Relaxed structures from a DFT study of interstitial Fe at the 30° Shockley partial in Si (Fd-3m)

They can include metastable forms and reference structures, such as a clean host or a free molecule. Learned potentials proposed many of the starting structures, and made any amorphous part.

The defect in the dipole's cell (FeSi576, net moment 2 μB), relaxed in r2SCAN:
577
Lattice="20.5541 -18.8822 0.9265 19.5229 18.8822 -0.7957 0 0 15.3992" pbc="T T T"
Si 11.993 9.03 -0.32
Si 27.568 9.821 -0.263
Si 16.5 5.888 -0.152
Si 25.385 6.669 -0.174
Si 25.362 9.018 -0.185
Si 14.233 9.81 -0.204
Si 14.258 12.178 -0.183
Si 16.55 3.532 -0.086
Si 23.226 3.529 -0.073
Si 23.174 5.882 -0.125
Si 18.726 6.667 -0.124
Si 18.707 9.024 -0.139
Si 20.931 9.806 -0.134
Si 20.939 12.163 -0.105
Si 23.159 12.948 -0.132
Si 16.5 12.954 -0.116
Si 23.193 15.304 -0.066
Si 21.018 2.74 -0.048
Si 16.557 15.315 -0.042
Si 18.8 16.107 -0.018
Si 12.379 -0.412 0.139
Si 18.914 -0.399 0.081
Si 14.551 0.389 0.066
Si 21.118 0.386 0.06
Si 12.422 -2.779 0.265
Si 25.759 -2.745 0.251
Si 28.088 -6.66 0.401
Si 10.287 -6.034 0.434
Si 10.283 -3.726 0.435
Si 30.328 -3.445 0.441
Si 30.323 -5.836 0.501
Si 8.049 -6.729 0.556
Si 5.877 -2.775 0.671
Si 32.598 -2.72 0.823
Si 5.951 -0.393 0.848
Si 3.787 0.409 0.94
Si 39.549 -0.407 1.067
Si 37.358 0.4 1.119
Si 4.065 2.764 1.162
Si 6.333 3.53 1.242
Si 32.812 -0.38 1.279
Si 6.377 5.895 1.318
Si 33.125 3.6 1.418
Si 33.145 5.95 1.484
Si 8.626 6.648 1.516
Si 30.903 2.862 1.645
Si 28.711 6.708 1.612
Si 28.688 9.048 1.633
Si 10.876 9.842 1.577
Si 9.185 -0.625 1.716
Si 10.949 2.694 1.679
Si 13.136 5.88 1.679
Si 26.511 5.897 1.739
Si 15.357 9.03 1.735
Si 13.173 3.516 1.76
Si 26.548 3.544 1.781
Si 19.843 5.88 1.81
Si 15.367 6.668 1.757
Si 22.061 6.663 1.801
Si 22.038 9.016 1.787
Si 17.589 9.81 1.782
Si 24.254 9.797 1.75
Si 24.254 12.146 1.775
Si 17.606 12.169 1.811
Si 19.836 12.953 1.828
Si 28.83 -0.379 1.942
Si 24.479 0.39 1.937
Si 17.679 2.743 1.862
Si 24.349 2.744 1.851
Si 19.897 3.526 1.867
Si 19.886 15.311 1.9
Si 22.112 16.106 1.883
Si 15.596 -0.4 2.041
Si 22.273 -0.401 1.976
Si 11.245 0.367 2.036
Si 17.802 0.391 2.003
Si 17.965 -16.113 2.095
Si 20.191 -15.319 2.077
Si 20.242 -12.962 2.149
Si 20.178 -3.535 2.112
Si 15.725 -2.754 2.127
Si 22.396 -2.753 2.117
Si 15.829 -12.162 2.209
Si 22.471 -12.178 2.166
Si 15.825 -9.813 2.228
Si 22.487 -9.819 2.195
Si 18.04 -9.026 2.191
Si 24.72 -9.04 2.242
Si 18.017 -6.673 2.179
Si 24.709 -6.678 2.221
Si 13.571 -5.907 2.242
Si 20.234 -5.89 2.169
Si 13.527 -3.553 2.191
Si 26.902 -3.527 2.217
Si 11.382 -9.062 2.339
Si 26.94 -5.89 2.299
Si 9.169 -2.885 2.327
Si 29.127 -2.705 2.298
Si 30.889 0.611 2.268
Si 29.201 -9.851 2.4
Si 11.374 -6.724 2.369
Si 31.45 -6.658 2.461
Si 6.943 -5.959 2.5
Si 6.961 -3.62 2.546
Si 33.699 -5.904 2.659
Si 33.743 -3.54 2.733
Si 7.255 0.365 2.697
Si 36.009 -2.768 2.815
Si 2.716 -0.407 2.859
Si 0.525 0.399 2.911
Si 36.28 -0.409 3.037
Si 34.11 0.387 3.128
Si 7.477 2.706 3.15
Si 34.201 2.76 3.314
Fe 32.018 4.441 3.426
Si 32.039 6.772 3.433
Si 9.748 3.433 3.535
Si 29.756 3.697 3.546
Si 9.753 5.825 3.476
Si 11.993 9.031 3.531
Si 29.795 6.018 3.55
Si 11.988 6.649 3.576
Si 14.231 9.814 3.648
Si 27.583 9.806 3.585
Si 14.317 2.736 3.727
Si 27.629 2.753 3.714
Si 16.494 5.883 3.699
Si 23.185 5.881 3.723
Si 18.721 6.665 3.726
Si 25.396 6.672 3.672
Si 18.706 9.023 3.71
Si 25.369 9.022 3.664
Si 20.93 9.807 3.715
Si 14.252 12.184 3.673
Si 20.945 12.164 3.742
Si 23.167 12.949 3.716
Si 16.494 12.956 3.738
Si 27.694 0.388 3.84
Si 21.027 2.741 3.8
Si 16.543 3.526 3.766
Si 23.235 3.528 3.775
Si 16.546 15.317 3.814
Si 23.215 15.308 3.779
Si 18.786 16.107 3.838
Si 18.956 -0.396 3.918
Si 25.519 -0.403 3.913
Si 14.438 0.385 3.948
Si 21.161 0.389 3.898
Si 21.276 -16.115 3.994
Si 16.879 -15.306 4.038
Si 23.519 -15.322 4.02
Si 19.057 -2.749 4.026
Si 12.225 -0.43 4.046
Si 16.925 -12.956 4.112
Si 23.577 -12.962 4.094
Si 19.142 -12.171 4.085
Si 19.147 -9.814 4.113
Si 21.37 -9.033 4.117
Si 21.35 -6.677 4.103
Si 16.905 -5.89 4.105
Si 23.576 -5.899 4.13
Si 16.849 -3.538 4.052
Si 23.524 -3.543 4.065
Si 12.415 -2.776 4.122
Si 25.744 -2.749 4.105
Si 25.819 -12.187 4.16
Si 12.507 -9.796 4.244
Si 25.844 -9.82 4.181
Si 14.724 -9.026 4.163
Si 14.695 -6.677 4.155
Si 28.084 -9.04 4.298
Si 28.092 -6.66 4.25
Si 10.244 -5.916 4.293
Si 30.33 -5.84 4.348
Si 10.224 -3.555 4.299
Si 30.344 -3.452 4.286
Si 8.046 -6.729 4.407
Si 5.918 -2.794 4.513
Si 6.131 -0.431 4.635
Si 32.628 -2.737 4.656
Si 3.924 0.391 4.744
Si 30.936 0.616 4.715
Si 32.982 -0.406 5.026
Si 39.489 -0.406 4.955
Si 37.296 0.399 5.02
Si 4.084 2.755 5.001
Si 6.346 3.519 5.076
Si 6.386 5.888 5.159
Si 33.159 3.601 5.293
Si 33.144 5.96 5.338
Si 30.937 2.859 5.386
Si 8.631 6.646 5.362
Si 10.875 9.843 5.428
Si 10.922 2.68 5.544
Si 13.127 5.869 5.532
Si 28.704 6.71 5.512
Si 28.687 9.049 5.505
Si 13.158 3.501 5.615
Si 26.538 3.546 5.644
Si 26.503 5.898 5.596
Si 15.361 6.661 5.607
Si 22.062 6.662 5.646
Si 15.356 9.024 5.583
Si 22.037 9.015 5.635
Si 17.589 9.805 5.631
Si 24.253 9.795 5.6
Si 24.25 12.144 5.629
Si 28.989 -0.354 5.694
Si 17.684 2.745 5.708
Si 24.342 2.743 5.711
Si 19.9 3.527 5.714
Si 19.845 5.881 5.657
Si 17.61 12.165 5.657
Si 19.841 12.952 5.675
Si 19.894 15.309 5.742
Si 22.122 16.107 5.723
Si 15.631 -0.401 5.845
Si 17.828 0.392 5.823
Si 24.443 0.39 5.834
Si 17.952 -16.113 5.948
Si 20.182 -15.318 5.932
Si 22.246 -0.402 5.855
Si 20.238 -12.96 6.004
Si 15.829 -12.157 6.045
Si 22.467 -12.173 6.02
Si 22.488 -9.814 6.046
Si 18.04 -9.025 6.043
Si 18.015 -6.672 6.033
Si 20.231 -5.891 6.021
Si 13.534 -3.557 6.04
Si 20.175 -3.537 5.965
Si 15.731 -2.755 5.969
Si 22.391 -2.755 5.97
Si 11.089 0.348 5.986
Si 15.826 -9.809 6.081
Si 24.722 -9.033 6.094
Si 24.716 -6.67 6.07
Si 13.576 -5.909 6.085
Si 26.95 -5.878 6.145
Si 26.919 -3.51 6.063
Si 29.155 -2.688 6.133
Si 29.202 -9.852 6.249
Si 11.383 -9.065 6.183
Si 11.378 -6.729 6.174
Si 31.445 -6.656 6.315
Si 9.143 -2.875 6.305
Si 6.936 -5.962 6.354
Si 6.943 -3.624 6.424
Si 33.691 -5.898 6.518
Si 33.73 -3.53 6.601
Si 7.09 0.393 6.65
Si 35.994 -2.765 6.675
Si 2.777 -0.406 6.655
Si 0.584 0.398 6.72
Si 36.153 -0.401 6.933
Si 9.141 -0.622 6.96
Si 33.943 0.414 7.042
Si 7.448 2.724 7.02
Si 34.176 2.773 7.191
Si 9.746 5.83 7.33
Si 32.023 6.716 7.275
Si 9.732 3.442 7.391
Si 29.849 3.553 7.378
Si 29.828 5.909 7.396
Si 11.984 6.65 7.427
Si 11.993 9.03 7.379
Si 27.567 9.82 7.434
Si 16.5 5.888 7.547
Si 25.383 6.669 7.524
Si 25.362 9.017 7.516
Si 14.233 9.81 7.496
Si 14.259 12.177 7.517
Si 27.85 0.421 7.634
Si 14.331 2.736 7.573
Si 27.662 2.767 7.559
Si 16.55 3.532 7.613
Si 23.225 3.529 7.628
Si 23.172 5.882 7.575
Si 18.726 6.667 7.575
Si 18.707 9.024 7.56
Si 20.931 9.805 7.565
Si 20.939 12.162 7.594
Si 23.159 12.948 7.568
Si 16.501 12.953 7.583
Si 23.193 15.304 7.633
Si 25.637 -0.395 7.731
Si 21.017 2.74 7.652
Si 16.559 15.312 7.656
Si 18.801 16.106 7.682
Si 21.289 -16.116 7.837
Si 12.379 -0.412 7.839
Si 18.913 -0.398 7.78
Si 14.551 0.389 7.766
Si 21.118 0.386 7.76
Si 16.873 -15.313 7.898
Si 23.529 -15.324 7.86
Si 23.582 -12.964 7.938
Si 19.133 -12.173 7.937
Si 16.84 -3.538 7.904
Si 23.532 -3.535 7.912
Si 19.048 -2.751 7.878
Si 16.911 -12.956 7.961
Si 25.825 -12.193 8.004
Si 19.147 -9.816 7.964
Si 25.846 -9.824 8.029
Si 14.708 -9.035 8.015
Si 21.371 -9.032 7.968
Si 14.683 -6.685 8.008
Si 21.356 -6.674 7.952
Si 16.893 -5.892 7.956
Si 23.582 -5.893 7.979
Si 12.422 -2.779 7.965
Si 25.759 -2.745 7.951
Si 12.494 -9.821 8.099
Si 28.084 -9.04 8.146
Si 28.088 -6.659 8.101
Si 10.287 -6.035 8.137
Si 10.283 -3.727 8.136
Si 30.328 -3.443 8.142
Si 30.323 -5.835 8.201
Si 8.048 -6.73 8.254
Si 5.877 -2.775 8.37
Si 32.599 -2.716 8.527
Si 5.951 -0.393 8.547
Si 3.787 0.408 8.639
Si 39.551 -0.408 8.766
Si 37.361 0.397 8.818
Si 4.064 2.763 8.861
Si 6.332 3.53 8.941
Si 32.819 -0.376 8.983
Si 6.378 5.895 9.017
Si 33.112 3.612 9.14
Si 33.133 5.951 9.18
Si 8.627 6.648 9.216
Si 30.904 2.875 9.348
Si 28.698 6.719 9.314
Si 28.688 9.056 9.332
Si 10.876 9.841 9.276
Si 9.185 -0.625 9.416
Si 10.949 2.693 9.378
Si 13.136 5.88 9.378
Si 26.504 5.896 9.439
Si 15.357 9.03 9.434
Si 13.173 3.516 9.46
Si 26.547 3.543 9.488
Si 19.842 5.88 9.51
Si 15.367 6.668 9.456
Si 22.06 6.663 9.5
Si 22.038 9.016 9.487
Si 17.59 9.809 9.482
Si 24.254 9.797 9.45
Si 24.254 12.146 9.475
Si 17.607 12.169 9.511
Si 19.837 12.953 9.528
Si 28.83 -0.377 9.643
Si 24.478 0.39 9.638
Si 17.679 2.743 9.561
Si 24.349 2.744 9.552
Si 19.896 3.526 9.567
Si 19.887 15.31 9.6
Si 22.113 16.106 9.582
Si 15.596 -0.4 9.74
Si 22.273 -0.401 9.676
Si 11.245 0.367 9.736
Si 17.801 0.391 9.703
Si 17.969 -16.116 9.796
Si 20.193 -15.319 9.778
Si 20.241 -12.962 9.85
Si 20.178 -3.535 9.811
Si 15.725 -2.754 9.827
Si 22.396 -2.753 9.816
Si 15.822 -12.157 9.903
Si 22.471 -12.178 9.866
Si 15.823 -9.808 9.929
Si 22.487 -9.819 9.895
Si 18.039 -9.026 9.891
Si 24.72 -9.04 9.942
Si 18.016 -6.673 9.878
Si 24.709 -6.678 9.921
Si 13.571 -5.907 9.942
Si 20.233 -5.89 9.868
Si 13.527 -3.554 9.891
Si 26.902 -3.526 9.917
Si 11.387 -9.064 10.05
Si 26.94 -5.889 9.999
Si 9.169 -2.885 10.027
Si 29.126 -2.704 9.998
Si 30.89 0.616 9.962
Si 29.201 -9.851 10.1
Si 11.375 -6.727 10.072
Si 31.451 -6.658 10.16
Si 6.943 -5.959 10.199
Si 6.961 -3.62 10.245
Si 33.7 -5.905 10.359
Si 33.745 -3.54 10.434
Si 7.255 0.365 10.396
Si 36.013 -2.773 10.515
Si 2.716 -0.407 10.558
Si 0.526 0.398 10.611
Si 36.29 -0.419 10.737
Si 34.125 0.382 10.83
Si 7.477 2.706 10.849
Si 34.201 2.763 11.008
Si 32.029 6.717 11.127
Si 9.748 3.433 11.234
Si 29.792 3.717 11.242
Si 9.753 5.825 11.175
Si 29.789 6.025 11.246
Si 11.993 9.03 11.23
Si 11.988 6.649 11.276
Si 14.231 9.813 11.348
Si 27.582 9.809 11.285
Si 14.317 2.736 11.427
Si 27.653 2.769 11.413
Si 16.494 5.883 11.398
Si 23.182 5.881 11.423
Si 18.721 6.665 11.426
Si 25.393 6.673 11.373
Si 18.706 9.023 11.409
Si 25.368 9.023 11.365
Si 20.93 9.807 11.415
Si 14.253 12.183 11.372
Si 20.945 12.164 11.442
Si 23.168 12.95 11.415
Si 16.495 12.955 11.439
Si 27.696 0.401 11.539
Si 21.026 2.741 11.5
Si 16.543 3.526 11.465
Si 23.235 3.527 11.475
Si 16.547 15.314 11.516
Si 23.215 15.307 11.478
Si 18.788 16.106 11.538
Si 18.956 -0.396 11.618
Si 25.524 -0.399 11.612
Si 14.438 0.386 11.647
Si 21.161 0.389 11.598
Si 21.278 -16.116 11.695
Si 16.884 -15.313 11.743
Si 23.519 -15.322 11.72
Si 19.056 -2.75 11.726
Si 12.225 -0.43 11.746
Si 16.917 -12.957 11.811
Si 23.577 -12.962 11.794
Si 19.137 -12.172 11.784
Si 19.146 -9.815 11.813
Si 21.37 -9.033 11.817
Si 21.35 -6.677 11.802
Si 16.903 -5.892 11.804
Si 23.576 -5.898 11.83
Si 16.849 -3.54 11.751
Si 23.525 -3.542 11.764
Si 12.415 -2.776 11.822
Si 25.745 -2.746 11.804
Si 25.819 -12.187 11.859
Si 12.509 -9.834 11.945
Si 25.844 -9.82 11.881
Si 14.714 -9.029 11.864
Si 14.693 -6.681 11.855
Si 28.092 -6.66 11.95
Si 28.084 -9.04 11.997
Si 10.245 -5.916 11.993
Si 30.331 -5.841 12.047
Si 10.225 -3.555 11.999
Si 30.344 -3.452 11.985
Si 8.046 -6.727 12.107
Si 5.918 -2.794 12.212
Si 6.131 -0.432 12.335
Si 32.628 -2.735 12.355
Si 3.924 0.391 12.444
Si 30.935 0.612 12.417
Si 32.985 -0.405 12.726
Si 39.492 -0.407 12.656
Si 37.299 0.396 12.721
Si 4.085 2.755 12.701
Si 6.347 3.519 12.775
Si 6.386 5.888 12.858
Si 33.131 3.615 12.95
Si 33.14 5.951 13.029
Si 30.932 2.865 13.073
Si 8.632 6.646 13.061
Si 10.875 9.843 13.127
Si 10.922 2.68 13.243
Si 13.127 5.869 13.232
Si 28.698 6.721 13.207
Si 28.688 9.057 13.206
Si 13.158 3.501 13.314
Si 26.544 3.545 13.339
Si 26.501 5.898 13.295
Si 15.361 6.661 13.307
Si 22.062 6.663 13.346
Si 15.355 9.024 13.283
Si 22.037 9.015 13.335
Si 17.589 9.805 13.331
Si 24.253 9.796 13.299
Si 24.249 12.144 13.329
Si 28.988 -0.359 13.391
Si 17.684 2.745 13.407
Si 24.346 2.745 13.41
Si 19.899 3.527 13.413
Si 19.845 5.881 13.357
Si 17.61 12.165 13.358
Si 19.841 12.951 13.375
Si 19.894 15.309 13.443
Si 22.122 16.106 13.423
Si 15.631 -0.401 13.545
Si 17.827 0.392 13.523
Si 24.443 0.391 13.533
Si 20.184 -15.318 13.634
Si 22.247 -0.402 13.555
Si 17.955 -16.117 13.653
Si 20.238 -12.961 13.702
Si 22.467 -12.174 13.718
Si 22.488 -9.814 13.746
Si 18.039 -9.025 13.743
Si 18.014 -6.673 13.732
Si 20.231 -5.891 13.721
Si 13.534 -3.557 13.74
Si 20.175 -3.537 13.664
Si 15.73 -2.755 13.668
Si 22.391 -2.754 13.67
Si 11.089 0.348 13.686
Si 15.827 -12.155 13.751
Si 15.824 -9.807 13.779
Si 24.721 -9.034 13.793
Si 24.715 -6.67 13.77
Si 13.576 -5.91 13.785
Si 26.95 -5.879 13.845
Si 26.918 -3.511 13.762
Si 29.154 -2.691 13.832
Si 29.202 -9.853 13.949
Si 11.389 -9.07 13.875
Si 11.379 -6.733 13.872
Si 31.445 -6.657 14.015
Si 9.143 -2.874 14.004
Si 6.936 -5.961 14.055
Si 6.943 -3.624 14.124
Si 33.692 -5.899 14.217
Si 33.731 -3.532 14.299
Si 7.09 0.393 14.35
Si 35.993 -2.765 14.375
Si 2.777 -0.406 14.355
Si 0.584 0.398 14.421
Si 36.152 -0.401 14.633
Si 9.14 -0.621 14.66
Si 33.942 0.415 14.742
Si 7.448 2.724 14.72
Si 34.164 2.776 14.853
Si 9.746 5.83 15.029
Si 32.029 6.708 14.981
Si 9.732 3.442 15.091
Si 29.856 3.552 15.079
Si 29.831 5.907 15.086
Si 11.984 6.65 15.127
Si 27.851 0.419 15.331
Si 14.331 2.736 15.273
Si 27.667 2.765 15.255
Si 25.638 -0.395 15.43
Si 21.29 -16.116 15.537
Si 16.865 -15.315 15.598
Si 23.531 -15.324 15.56
Si 23.583 -12.964 15.637
Si 19.134 -12.173 15.635
Si 16.84 -3.538 15.603
Si 23.533 -3.535 15.612
Si 19.048 -2.752 15.577
Si 16.912 -12.958 15.663
Si 25.825 -12.193 15.703
Si 19.147 -9.816 15.663
Si 25.846 -9.824 15.728
Si 14.709 -9.036 15.715
Si 21.371 -9.032 15.667
Si 14.683 -6.685 15.708
Si 21.356 -6.674 15.651
Si 16.893 -5.892 15.656
Si 23.582 -5.893 15.679
Si 12.496 -9.826 15.794
Si 28.084 -9.041 15.846
